Relaxed surfaces of SbTiVO6 (P42nm)

Miller indices refer to the conventional cell with roughly a = 4.6 Å, c = 9.1 Å. A slab's termination, or an adsorbate's site, needn't be the most stable one. Unless it was free, the lattice is the bulk crystal's, which may come from another functional.

A (110) slab with O added as an adsorbate (73 O, 12 Sb, 12 Ti and 12 V atoms, net moment 2 μB), relaxed in r2SCAN+U with the first 36 atoms held:
109
Lattice="6.5359 0 0 0 18.2895 0 0 0 23.825" pbc="T T F"
O 6.509 1.514 6.158
O 0.025 4.589 6.239
O 6.511 7.582 6.217
O 6.509 10.659 6.158
O 0.026 13.734 6.239
O 6.512 16.726 6.217
Ti 6.484 3.016 7.235
Sb 3.286 4.609 7.2
V 0.003 6.098 7.212
Ti 6.484 12.162 7.235
Sb 3.285 13.753 7.2
V 0.003 15.243 7.213
O 4.47 0.032 7.256
O 2.012 2.706 7.257
O 1.978 6.316 7.311
O 4.536 6.25 7.292
O 2.011 9.11 7.348
O 4.469 9.178 7.256
O 2.012 11.852 7.257
O 4.536 15.394 7.292
O 1.979 15.461 7.312
O 2.011 18.255 7.348
Sb 6.524 0.01 7.393
O 4.572 2.912 7.378
Sb 6.523 9.156 7.393
O 4.572 12.057 7.379
V 3.262 1.539 7.563
Ti 3.245 7.636 7.581
V 3.262 10.685 7.563
Ti 3.246 16.78 7.582
O 6.53 1.505 8.703
O 0.05 4.592 8.672
O 6.481 7.666 8.72
O 6.53 10.649 8.703
O 0.05 13.737 8.673
O 6.481 16.81 8.72
O 3.243 13.727 9.22
O 3.257 4.539 9.278
O 3.283 1.53 9.44
O 3.292 7.638 9.42
O 3.294 10.66 9.411
O 3.281 16.804 9.424
Ti 3.284 3.202 10.624
V 6.535 10.691 10.637
O 1.312 12.21 10.63
O 5.238 12.227 10.623
Ti 3.276 12.453 10.608
Sb 0.015 13.718 10.645
Ti 6.511 16.778 10.642
V 6.534 1.523 10.654
O 1.336 3.088 10.657
O 5.227 3.114 10.662
Sb 0.027 4.589 10.661
O 1.296 6.144 10.672
V 3.274 6.06 10.675
O 5.259 6.116 10.686
Ti 6.525 7.665 10.664
O 1.315 9.109 10.683
O 5.216 9.122 10.7
Sb 3.264 9.183 10.654
V 3.265 15.217 10.702
O 5.264 15.25 10.665
O 1.267 15.277 10.679
O 1.295 18.242 10.683
Sb 3.254 18.281 10.737
O 5.218 18.261 10.689
O 3.275 1.575 11.925
O 3.274 7.681 11.937
O 3.264 10.729 11.947
O 3.267 13.67 11.854
O 3.257 4.56 12.03
O 3.277 16.802 12.019
O 6.523 1.519 12.625
O 6.528 7.696 12.63
O 0 10.686 12.647
O 6.483 16.79 12.623
O 0.059 4.583 12.655
O 0.001 13.636 12.651
V 3.267 10.834 13.712
V 3.257 1.596 13.767
Ti 3.279 7.705 13.761
O 1.876 15.223 13.818
O 4.63 15.177 13.837
Sb 6.502 0 13.903
O 1.974 0.006 14
O 4.567 2.935 13.968
O 4.551 6.311 14.03
O 1.991 6.383 14.038
Sb 0.003 9.175 13.963
O 2.067 9.244 14.037
O 4.478 9.246 14.045
Ti 0.001 12.133 14.034
Ti 3.213 16.887 13.989
O 4.474 0.065 14.057
O 2.001 2.759 14.075
Ti 6.485 3.016 14.075
Sb 3.279 4.667 14.081
V 0.019 6.118 14.131
O 2.003 11.912 14.073
O 4.524 11.912 14.087
V 6.49 15.169 14.069
Sb 3.222 14.292 14.979
O 6.499 1.501 15.147
O 0.026 4.628 15.081
O 6.525 7.628 15.142
O 0.007 13.803 15.109
O 6.502 16.619 15.056
O 0.005 10.698 15.186
O 3.256 16.175 15.666

A (110) slab with O added as an adsorbate (73 O, 12 Sb, 12 Ti and 12 V atoms), relaxed in r2SCAN+U with the first 36 atoms held:
109
Lattice="6.5359 0 0 0 18.2895 0 0 0 23.825" pbc="T T F"
O 6.509 1.514 6.158
O 0.025 4.589 6.239
O 6.511 7.582 6.217
O 6.509 10.659 6.158
O 0.026 13.734 6.239
O 6.512 16.726 6.217
Ti 6.484 3.016 7.235
Sb 3.286 4.609 7.2
V 0.003 6.098 7.212
Ti 6.484 12.162 7.235
Sb 3.285 13.753 7.2
V 0.003 15.243 7.213
O 4.47 0.032 7.256
O 2.012 2.706 7.257
O 1.978 6.316 7.311
O 4.536 6.25 7.292
O 2.011 9.11 7.348
O 4.469 9.178 7.256
O 2.012 11.852 7.257
O 4.536 15.394 7.292
O 1.979 15.461 7.312
O 2.011 18.255 7.348
Sb 6.524 0.01 7.393
O 4.572 2.912 7.378
Sb 6.523 9.156 7.393
O 4.572 12.057 7.379
V 3.262 1.539 7.563
Ti 3.245 7.636 7.581
V 3.262 10.685 7.563
Ti 3.246 16.78 7.582
O 6.53 1.505 8.703
O 0.05 4.592 8.672
O 6.481 7.666 8.72
O 6.53 10.649 8.703
O 0.05 13.737 8.673
O 6.481 16.81 8.72
O 3.245 13.698 9.227
O 3.257 4.544 9.273
O 3.284 1.528 9.436
O 3.291 7.669 9.417
O 3.3 10.664 9.385
O 3.283 16.809 9.416
Ti 3.285 3.212 10.633
O 1.284 9.165 10.633
O 5.248 9.178 10.648
V 6.535 10.719 10.644
O 1.271 12.172 10.605
O 5.283 12.187 10.601
Ti 3.276 12.407 10.636
Sb 0.017 13.748 10.64
Ti 6.514 16.805 10.642
V 6.535 1.531 10.653
O 1.336 3.092 10.653
O 5.229 3.117 10.655
Sb 0.028 4.59 10.657
V 3.274 6.072 10.657
O 5.257 6.123 10.663
O 1.298 6.153 10.651
Ti 6.524 7.651 10.657
Sb 3.263 9.216 10.67
V 3.268 15.216 10.685
O 1.277 15.28 10.664
O 5.26 15.252 10.651
O 1.294 18.244 10.676
Sb 3.256 18.286 10.734
O 5.222 18.264 10.683
O 3.269 13.641 11.842
O 3.277 1.58 11.915
O 3.28 7.687 11.902
O 3.269 10.746 11.892
O 3.259 4.566 12.015
O 3.279 16.794 11.997
O 0.002 10.663 12.515
O 6.529 1.525 12.617
O 0.055 4.599 12.643
O 6.526 7.694 12.584
O 0.004 13.664 12.624
O 6.49 16.796 12.617
Ti 3.273 7.755 13.737
V 3.262 1.61 13.762
V 3.272 10.935 13.751
O 1.882 15.229 13.815
O 4.634 15.194 13.83
Sb 6.51 0.015 13.901
Sb 0.003 9.166 13.923
O 1.979 0.011 13.984
O 4.485 0.068 14.04
O 4.573 2.939 13.958
O 4.552 6.317 14.006
O 1.996 6.378 14.005
O 2.033 9.215 13.954
O 4.513 9.221 13.975
O 1.943 12.009 14.048
Ti 0 12.196 14.038
Ti 3.225 16.89 13.989
O 2.002 2.76 14.063
Ti 6.485 3.025 14.079
Sb 3.282 4.705 14.082
V 0.02 6.117 14.108
O 4.603 12.009 14.07
V 6.5 15.201 14.059
Sb 3.234 14.29 14.981
O 6.503 1.509 15.15
O 0.032 4.625 15.072
O 6.531 7.614 15.106
O 0.014 10.685 15.109
O 0.008 13.836 15.104
O 6.51 16.636 15.055
O 3.261 16.194 15.657

A (110) slab (72 O, 12 Sb, 12 Ti and 12 V atoms), relaxed in r2SCAN+U with the first 36 atoms held:
108
Lattice="6.5359 0 0 0 18.2895 0 0 0 23.825" pbc="T T F"
O 6.509 1.514 6.158
O 0.025 4.589 6.239
O 6.511 7.582 6.217
O 6.509 10.659 6.158
O 0.026 13.734 6.239
O 6.512 16.726 6.217
Ti 6.484 3.016 7.235
Sb 3.286 4.609 7.2
V 0.003 6.098 7.212
Ti 6.484 12.162 7.235
Sb 3.285 13.753 7.2
V 0.003 15.243 7.213
O 4.47 0.032 7.256
O 2.012 2.706 7.257
O 1.978 6.316 7.311
O 4.536 6.25 7.292
O 2.011 9.11 7.348
O 4.469 9.178 7.256
O 2.012 11.852 7.257
O 4.536 15.394 7.292
O 1.979 15.461 7.312
O 2.011 18.255 7.348
Sb 6.524 0.01 7.393
O 4.572 2.912 7.378
Sb 6.523 9.156 7.393
O 4.572 12.057 7.379
V 3.262 1.539 7.563
Ti 3.245 7.636 7.581
V 3.262 10.685 7.563
Ti 3.246 16.78 7.582
O 6.53 1.505 8.703
O 0.05 4.592 8.672
O 6.481 7.666 8.72
O 6.53 10.649 8.703
O 0.05 13.737 8.673
O 6.481 16.81 8.72
O 3.241 13.705 9.216
O 3.259 4.535 9.288
O 3.285 1.551 9.43
O 3.291 7.632 9.417
O 3.291 10.671 9.413
O 3.279 16.812 9.416
Ti 3.286 3.215 10.647
Sb 3.263 9.177 10.642
Ti 3.274 12.453 10.628
V 3.263 15.195 10.629
O 5.255 15.258 10.638
Sb 3.253 0.027 10.688
V 6.534 1.521 10.665
O 1.338 3.08 10.666
O 5.231 3.107 10.671
Sb 0.031 4.588 10.664
O 1.3 6.144 10.669
V 3.274 6.06 10.679
O 5.258 6.113 10.685
Ti 6.524 7.666 10.671
O 1.317 9.11 10.678
O 5.213 9.124 10.691
V 6.534 10.695 10.659
O 1.313 12.23 10.662
O 5.232 12.245 10.651
Sb 0.011 13.731 10.668
O 1.273 15.284 10.659
Ti 6.508 16.776 10.656
O 1.303 18.236 10.683
O 5.208 18.255 10.686
O 3.284 1.547 11.931
O 3.277 7.679 11.937
O 3.266 10.722 11.936
O 3.268 13.717 11.853
O 3.275 16.767 11.943
O 3.256 4.551 12.037
O 6.535 1.493 12.632
O 6.522 7.709 12.62
O 6.532 10.711 12.64
O 6.475 16.774 12.625
O 0.068 4.589 12.653
O 6.527 13.77 12.686
V 3.266 10.776 13.687
V 3.258 1.49 13.788
Ti 3.277 7.686 13.765
Ti 3.232 16.663 13.751
Sb 0 9.216 13.945
Sb 6.518 18.268 13.929
O 4.572 2.906 13.951
O 4.545 6.282 14.031
O 1.996 6.388 14.043
O 2.056 9.25 14.028
O 4.482 9.259 14.041
O 2.008 18.175 14
O 2.019 2.652 14.105
Ti 6.476 3.001 14.086
Sb 3.296 4.619 14.092
V 0.025 6.13 14.124
O 2.046 12.16 14.106
O 4.475 12.157 14.12
Ti 6.53 12.227 14.125
V 6.506 15.211 14.132
O 2.008 15.268 14.138
O 4.457 18.249 14.073
O 4.483 15.263 14.151
Sb 3.252 13.71 14.883
O 0.037 4.614 15.069
O 6.513 7.637 15.111
O 6.509 16.683 15.114
O 6.489 1.491 15.16
O 0.004 10.713 15.185
O 6.523 13.718 15.179

A (110) slab with O2H added as an adsorbate (1 H, 74 O, 12 Sb, 12 Ti and 12 V atoms, net moment 1 μB), relaxed in r2SCAN+U with the first 36 atoms held:
111
Lattice="6.5359 0 0 0 18.2895 0 0 0 23.825" pbc="T T F"
O 6.509 1.514 6.158
O 0.025 4.589 6.239
O 6.511 7.582 6.217
O 6.509 10.659 6.158
O 0.026 13.734 6.239
O 6.512 16.726 6.217
Ti 6.484 3.016 7.235
Sb 3.286 4.609 7.2
V 0.003 6.098 7.212
Ti 6.484 12.162 7.235
Sb 3.285 13.753 7.2
V 0.003 15.243 7.213
O 4.47 0.032 7.256
O 2.012 2.706 7.257
O 1.978 6.316 7.311
O 4.536 6.25 7.292
O 2.011 9.11 7.348
O 4.469 9.178 7.256
O 2.012 11.852 7.257
O 4.536 15.394 7.292
O 1.979 15.461 7.312
O 2.011 18.255 7.348
Sb 6.524 0.01 7.393
O 4.572 2.912 7.378
Sb 6.523 9.156 7.393
O 4.572 12.057 7.379
V 3.262 1.539 7.563
Ti 3.245 7.636 7.581
V 3.262 10.685 7.563
Ti 3.246 16.78 7.582
O 6.53 1.505 8.703
O 0.05 4.592 8.672
O 6.481 7.666 8.72
O 6.53 10.649 8.703
O 0.05 13.737 8.673
O 6.481 16.81 8.72
O 3.253 4.558 9.289
O 3.248 13.658 9.284
O 3.284 1.546 9.414
O 3.289 7.702 9.416
O 3.283 10.669 9.422
O 3.283 16.788 9.408
O 1.292 6.146 10.635
O 5.257 6.103 10.624
O 5.271 9.22 10.644
V 6.525 10.671 10.643
O 1.281 12.163 10.629
O 5.273 12.197 10.615
Sb 3.254 0.032 10.663
V 6.533 1.527 10.662
O 1.333 3.076 10.654
O 5.228 3.1 10.65
Ti 3.285 3.243 10.664
Sb 0.027 4.572 10.656
V 3.276 6.101 10.687
Ti 6.518 7.598 10.65
O 1.257 9.197 10.652
Sb 3.255 9.182 10.744
Ti 3.285 12.335 10.674
Sb 0.025 13.743 10.652
V 3.269 15.184 10.655
O 5.243 15.233 10.651
O 1.3 15.268 10.658
Ti 6.51 16.813 10.663
O 1.301 18.231 10.658
O 5.212 18.253 10.657
O 3.281 1.55 11.899
O 3.308 7.639 11.925
O 3.31 10.769 11.891
O 3.285 16.78 11.9
O 3.256 4.532 12.034
O 3.256 13.637 12.027
O 6.465 7.637 12.533
O 6.527 1.496 12.613
O 0.036 4.592 12.634
O 6.502 10.711 12.561
O 0.034 13.71 12.624
O 6.478 16.799 12.598
O 1.955 9.143 13.602
Ti 3.243 16.758 13.733
V 3.257 1.537 13.761
O 4.514 9.211 13.77
Sb 6.513 9.162 13.82
V 3.229 10.638 13.816
Sb 6.52 0.009 13.928
O 4.57 2.892 13.944
O 4.526 6.237 14.032
O 1.966 6.278 13.984
Ti 3.222 7.68 13.988
O 1.998 11.872 14.028
O 4.567 12.05 14.004
O 1.973 15.442 13.986
O 4.533 15.371 14.013
O 2.005 18.234 13.97
O 4.472 0.009 14.056
O 2.001 2.695 14.053
Ti 6.472 3.013 14.092
Sb 3.272 4.629 14.114
V 6.528 6.098 14.086
Ti 6.473 12.165 14.068
V 0.001 15.251 14.099
Sb 3.284 13.714 14.162
O 6.518 7.615 15.025
O 0.014 4.589 15.069
O 0.034 10.61 15.115
O 0.037 13.724 15.063
O 6.508 16.71 15.102
O 6.507 1.505 15.167
O 3.105 8.372 15.784
O 3.055 9.814 15.859
H 2.126 9.957 16.127

A (110) slab with O2H added as an adsorbate (1 H, 74 O, 12 Sb, 12 Ti and 12 V atoms, net moment 1 μB), relaxed in r2SCAN+U with the first 36 atoms held:
111
Lattice="6.5359 0 0 0 18.2895 0 0 0 23.825" pbc="T T F"
O 6.509 1.514 6.158
O 0.025 4.589 6.239
O 6.511 7.582 6.217
O 6.509 10.659 6.158
O 0.026 13.734 6.239
O 6.512 16.726 6.217
Ti 6.484 3.016 7.235
Sb 3.286 4.609 7.2
V 0.003 6.098 7.212
Ti 6.484 12.162 7.235
Sb 3.285 13.753 7.2
V 0.003 15.243 7.213
O 4.47 0.032 7.256
O 2.012 2.706 7.257
O 1.978 6.316 7.311
O 4.536 6.25 7.292
O 2.011 9.11 7.348
O 4.469 9.178 7.256
O 2.012 11.852 7.257
O 4.536 15.394 7.292
O 1.979 15.461 7.312
O 2.011 18.255 7.348
Sb 6.524 0.01 7.393
O 4.572 2.912 7.378
Sb 6.523 9.156 7.393
O 4.572 12.057 7.379
V 3.262 1.539 7.563
Ti 3.245 7.636 7.581
V 3.262 10.685 7.563
Ti 3.246 16.78 7.582
O 6.53 1.505 8.703
O 0.05 4.592 8.672
O 6.481 7.666 8.72
O 6.53 10.649 8.703
O 0.05 13.737 8.673
O 6.481 16.81 8.72
O 3.248 4.562 9.282
O 3.255 13.688 9.276
O 3.282 1.555 9.432
O 3.278 7.672 9.411
O 3.281 10.662 9.429
O 3.291 16.773 9.408
Sb 3.263 0.007 10.64
Ti 3.278 3.266 10.612
O 5.245 6.093 10.633
Ti 6.512 7.661 10.643
V 6.533 10.682 10.638
O 1.336 12.234 10.645
O 5.232 12.264 10.63
V -0.001 1.527 10.662
O 1.331 3.082 10.667
O 5.216 3.094 10.654
Sb 0.013 4.591 10.66
O 1.288 6.121 10.661
V 3.269 6.104 10.705
O 1.291 9.099 10.676
O 5.222 9.114 10.673
Ti 3.289 12.331 10.655
Sb 0.03 13.724 10.658
V 3.275 15.177 10.664
O 1.298 15.28 10.669
O 5.258 15.252 10.674
Ti 6.522 16.784 10.665
O 1.318 18.246 10.662
O 5.211 18.262 10.671
Sb 3.254 9.154 10.751
O 3.266 1.536 11.929
O 3.314 10.752 11.904
O 3.279 16.791 11.917
O 3.271 4.514 12.043
O 3.29 7.609 11.961
O 3.266 13.669 12.042
O 6.531 1.501 12.628
O 6.463 7.589 12.576
O 6.492 10.714 12.581
O 6.516 16.827 12.609
O 6.521 4.563 12.662
O 0.041 13.717 12.652
O 1.948 9.134 13.609
V 3.264 1.533 13.688
Sb 6.502 9.149 13.801
O 4.503 9.186 13.81
V 3.221 10.641 13.809
Ti 3.275 16.756 13.751
Sb 6.534 0.015 13.949
O 2.063 0.034 14.033
O 4.468 0.043 14.047
O 2.009 2.696 14.008
O 4.51 2.702 14.01
O 1.962 6.213 14.024
Ti 3.207 7.697 13.999
O 4.57 12.041 14.016
O 4.551 15.407 14.028
O 1.977 15.493 14.022
Ti 6.526 3.009 14.11
Sb 3.252 4.659 14.082
V 6.502 6.101 14.102
O 4.51 6.236 14.071
O 1.996 11.87 14.051
Ti 6.468 12.142 14.058
Sb 3.287 13.715 14.111
V 0.017 15.234 14.128
O 6.529 7.588 15.041
O 6.513 4.542 15.09
O 0.037 10.588 15.116
O 0.038 13.75 15.078
O 6.517 16.755 15.123
O 6.532 1.52 15.189
O 3.061 8.374 15.796
O 2.999 9.813 15.871
H 2.056 9.954 16.094

A (110) slab with O2H added as an adsorbate (1 H, 74 O, 12 Sb, 12 Ti and 12 V atoms, net moment 1 μB), relaxed in r2SCAN+U with the first 36 atoms held:
111
Lattice="6.5359 0 0 0 18.2895 0 0 0 23.825" pbc="T T F"
O 6.509 1.514 6.158
O 0.025 4.589 6.239
O 6.511 7.582 6.217
O 6.509 10.659 6.158
O 0.026 13.734 6.239
O 6.512 16.726 6.217
Ti 6.484 3.016 7.235
Sb 3.286 4.609 7.2
V 0.003 6.098 7.212
Ti 6.484 12.162 7.235
Sb 3.285 13.753 7.2
V 0.003 15.243 7.213
O 4.47 0.032 7.256
O 2.012 2.706 7.257
O 1.978 6.316 7.311
O 4.536 6.25 7.292
O 2.011 9.11 7.348
O 4.469 9.178 7.256
O 2.012 11.852 7.257
O 4.536 15.394 7.292
O 1.979 15.461 7.312
O 2.011 18.255 7.348
Sb 6.524 0.01 7.393
O 4.572 2.912 7.378
Sb 6.523 9.156 7.393
O 4.572 12.057 7.379
V 3.262 1.539 7.563
Ti 3.245 7.636 7.581
V 3.262 10.685 7.563
Ti 3.246 16.78 7.582
O 6.53 1.505 8.703
O 0.05 4.592 8.672
O 6.481 7.666 8.72
O 6.53 10.649 8.703
O 0.05 13.737 8.673
O 6.481 16.81 8.72
O 3.253 4.541 9.288
O 3.257 13.739 9.316
O 3.282 1.527 9.415
O 3.284 7.663 9.406
O 3.282 10.665 9.422
O 3.282 16.75 9.423
O 1.294 6.128 10.647
O 5.252 6.092 10.634
Ti 6.513 7.646 10.649
V 6.535 10.673 10.641
O 1.341 12.244 10.637
O 5.226 12.269 10.622
Sb 0.026 13.724 10.649
O 5.189 15.246 10.635
O 1.36 15.272 10.641
Sb 3.252 0.022 10.665
V 6.533 1.544 10.664
O 1.33 3.075 10.661
O 5.229 3.098 10.655
Ti 3.284 3.244 10.667
Sb 0.025 4.59 10.663
V 3.273 6.082 10.696
O 1.298 9.106 10.663
Sb 3.258 9.134 10.746
O 5.222 9.123 10.66
Ti 3.288 12.281 10.673
V 3.27 15.15 10.655
Ti 6.508 16.854 10.667
O 1.301 18.228 10.654
O 5.211 18.248 10.653
O 3.281 1.53 11.899
O 3.31 10.757 11.885
O 3.284 16.731 11.878
O 3.301 7.602 11.955
O 3.266 13.735 11.975
O 3.259 4.514 12.051
O 6.523 1.487 12.607
O 6.464 7.608 12.562
O 6.497 10.719 12.572
O 0.029 13.762 12.614
O 6.484 16.788 12.578
O 0.029 4.58 12.654
O 1.959 9.154 13.6
Ti 3.247 16.752 13.735
V 3.259 1.537 13.76
O 4.509 9.223 13.777
Sb 6.514 9.154 13.805
V 3.227 10.63 13.807
Sb 6.521 0.01 13.929
O 2.008 18.224 13.941
O 1.999 2.694 14.048
O 4.569 2.877 13.961
O 1.965 6.265 14.015
Ti 3.218 7.668 13.986
O 2.003 11.897 13.998
O 4.563 12.066 13.976
O 1.976 15.445 13.996
O 4.538 15.377 14.022
O 4.474 18.284 14.037
Ti 6.476 3.026 14.099
Sb 3.271 4.623 14.127
V 6.524 6.104 14.103
O 4.523 6.234 14.066
Ti 6.479 12.141 14.061
V 0.004 15.237 14.098
Sb 3.291 13.715 14.185
O 6.52 7.623 15.041
O 0.01 4.581 15.088
O 0.037 10.614 15.115
O 0.039 13.725 15.054
O 6.514 16.715 15.091
O 6.514 1.498 15.166
O 3.092 8.392 15.782
O 3.038 9.833 15.848
H 2.103 9.976 16.097

A (110) slab with O2H added as an adsorbate (1 H, 74 O, 12 Sb, 12 Ti and 12 V atoms, net moment 1 μB), relaxed in r2SCAN+U with the first 36 atoms held:
111
Lattice="6.5359 0 0 0 18.2895 0 0 0 23.825" pbc="T T F"
O 6.509 1.514 6.158
O 0.025 4.589 6.239
O 6.511 7.582 6.217
O 6.509 10.659 6.158
O 0.026 13.734 6.239
O 6.512 16.726 6.217
Ti 6.484 3.016 7.235
Sb 3.286 4.609 7.2
V 0.003 6.098 7.212
Ti 6.484 12.162 7.235
Sb 3.285 13.753 7.2
V 0.003 15.243 7.213
O 4.47 0.032 7.256
O 2.012 2.706 7.257
O 1.978 6.316 7.311
O 4.536 6.25 7.292
O 2.011 9.11 7.348
O 4.469 9.178 7.256
O 2.012 11.852 7.257
O 4.536 15.394 7.292
O 1.979 15.461 7.312
O 2.011 18.255 7.348
Sb 6.524 0.01 7.393
O 4.572 2.912 7.378
Sb 6.523 9.156 7.393
O 4.572 12.057 7.379
V 3.262 1.539 7.563
Ti 3.245 7.636 7.581
V 3.262 10.685 7.563
Ti 3.246 16.78 7.582
O 6.53 1.505 8.703
O 0.05 4.592 8.672
O 6.481 7.666 8.72
O 6.53 10.649 8.703
O 0.05 13.737 8.673
O 6.481 16.81 8.72
O 3.252 4.537 9.261
O 3.259 13.694 9.279
O 3.285 1.509 9.432
O 3.289 7.659 9.417
O 3.293 10.69 9.422
O 3.289 16.809 9.414
V 6.532 1.532 10.649
O 1.33 3.091 10.649
O 5.224 3.111 10.637
Ti 3.28 3.177 10.604
V 3.272 6.05 10.649
O 1.327 12.227 10.649
Ti 3.282 12.364 10.607
Sb 0.027 13.742 10.644
O 1.297 15.273 10.641
Ti 6.525 16.808 10.646
Sb 0.019 4.586 10.659
O 1.296 6.133 10.66
O 5.251 6.111 10.659
Ti 6.524 7.651 10.659
O 1.31 9.101 10.668
O 5.222 9.117 10.692
Sb 3.264 9.18 10.687
V 0.003 10.68 10.656
O 5.237 12.251 10.67
V 3.274 15.248 10.716
O 5.258 15.245 10.658
O 1.296 18.25 10.666
O 5.227 18.249 10.693
Sb 3.258 18.273 10.758
O 3.284 1.582 11.904
O 3.274 7.638 11.934
O 3.266 10.702 11.924
O 3.271 4.533 11.993
O 3.252 13.644 11.999
O 3.259 16.766 12.001
O 6.51 1.54 12.603
O 6.529 7.648 12.608
O 0.016 16.751 12.593
O 0.012 4.594 12.652
O 0.021 10.661 12.655
O 0.069 13.736 12.654
V 3.262 1.525 13.768
Ti 3.272 7.619 13.76
V 3.274 10.657 13.797
O 4.649 15.247 13.803
O 1.972 18.287 13.843
Sb 6.525 18.285 13.849
Sb 0.006 9.115 13.943
O 1.992 2.935 14.024
O 4.549 2.951 14.029
Sb 3.267 4.553 14.013
O 2.005 6.223 14.036
O 4.535 6.213 14.039
O 4.573 12.106 14.019
Sb 3.284 13.706 13.983
O 1.985 15.286 13.984
O 4.536 18.25 13.98
Ti 6.531 3.015 14.09
V 0.003 6.061 14.123
O 2.025 9.095 14.05
O 4.518 9.106 14.056
Ti 0.012 12.122 14.07
O 2.004 12.115 14.084
V 6.48 15.17 14.065
Ti 3.215 16.819 14.118
O 0.001 1.479 15.124
O 0.008 4.587 15.107
O 0.002 7.551 15.121
O 6.504 13.818 15.104
O 6.494 16.633 15.056
O 0.01 10.661 15.157
O 2.851 17.299 15.91
O 3.831 16.261 16.078
H 4.69 16.719 16.19

A (110) slab with O2H added as an adsorbate (1 H, 74 O, 12 Sb, 12 Ti and 12 V atoms, net moment 1 μB), relaxed in r2SCAN+U with the first 36 atoms held:
111
Lattice="6.5359 0 0 0 18.2895 0 0 0 23.825" pbc="T T F"
O 6.509 1.514 6.158
O 0.025 4.589 6.239
O 6.511 7.582 6.217
O 6.509 10.659 6.158
O 0.026 13.734 6.239
O 6.512 16.726 6.217
Ti 6.484 3.016 7.235
Sb 3.286 4.609 7.2
V 0.003 6.098 7.212
Ti 6.484 12.162 7.235
Sb 3.285 13.753 7.2
V 0.003 15.243 7.213
O 4.47 0.032 7.256
O 2.012 2.706 7.257
O 1.978 6.316 7.311
O 4.536 6.25 7.292
O 2.011 9.11 7.348
O 4.469 9.178 7.256
O 2.012 11.852 7.257
O 4.536 15.394 7.292
O 1.979 15.461 7.312
O 2.011 18.255 7.348
Sb 6.524 0.01 7.393
O 4.572 2.912 7.378
Sb 6.523 9.156 7.393
O 4.572 12.057 7.379
V 3.262 1.539 7.563
Ti 3.245 7.636 7.581
V 3.262 10.685 7.563
Ti 3.246 16.78 7.582
O 6.53 1.505 8.703
O 0.05 4.592 8.672
O 6.481 7.666 8.72
O 6.53 10.649 8.703
O 0.05 13.737 8.673
O 6.481 16.81 8.72
O 3.255 4.55 9.266
O 3.26 13.687 9.293
O 3.289 1.517 9.426
O 3.29 7.661 9.408
O 3.292 10.707 9.405
O 3.293 16.803 9.409
O 1.337 3.092 10.637
O 5.229 3.118 10.642
Ti 3.286 3.209 10.632
O 1.296 6.153 10.65
O 1.289 9.149 10.608
O 5.236 9.171 10.614
O 1.3 12.171 10.605
O 5.27 12.204 10.629
Ti 3.286 12.382 10.636
Sb 0.037 13.747 10.64
O 1.298 15.276 10.648
Ti 6.519 16.827 10.644
O 1.292 18.25 10.649
V 6.534 1.537 10.657
Sb 0.029 4.584 10.655
V 3.272 6.056 10.654
O 5.254 6.115 10.653
Ti 6.516 7.635 10.658
Sb 3.259 9.194 10.65
V 0.001 10.695 10.681
O 5.263 15.238 10.663
V 3.277 15.255 10.739
Sb 3.255 18.284 10.735
O 5.225 18.26 10.679
O 3.281 1.597 11.882
O 3.291 7.668 11.887
O 3.285 10.711 11.88
O 3.254 4.546 12.014
O 3.229 13.62 12.018
O 3.27 16.791 11.98
O 0.01 10.594 12.47
O 6.532 1.545 12.613
O 0.057 4.598 12.631
O 6.487 7.703 12.578
O 0.096 13.67 12.616
O 6.533 16.807 12.598
V 3.258 1.553 13.727
Ti 3.251 7.645 13.728
V 3.278 10.705 13.737
O 4.645 15.293 13.722
O 1.981 0.032 13.826
Sb 6.527 0.029 13.92
O 4.491 0.103 13.922
O 4.574 2.947 13.927
O 2.017 9.136 13.932
Sb 6.534 9.15 13.949
O 4.607 12.049 13.885
V 6.52 15.287 13.916
O 1.941 15.413 13.949
O 4.546 6.279 13.997
O 1.973 6.352 13.98
O 4.485 9.198 14.023
O 2.023 11.881 14.03
O 2.014 2.745 14.058
Ti 6.489 3.013 14.062
Sb 3.289 4.607 14.1
V 0.005 6.091 14.105
Ti 6.52 12.269 14.108
Sb 3.336 13.76 14.093
Ti 3.223 16.828 14.118
O 0.029 4.627 15.071
O 6.515 7.6 15.113
O 6.532 10.677 15.106
O 0.005 13.75 15.082
O 6.382 16.761 15.11
O 6.501 1.544 15.154
O 2.987 17.355 15.908
O 3.928 16.275 15.997
H 4.858 16.663 15.955
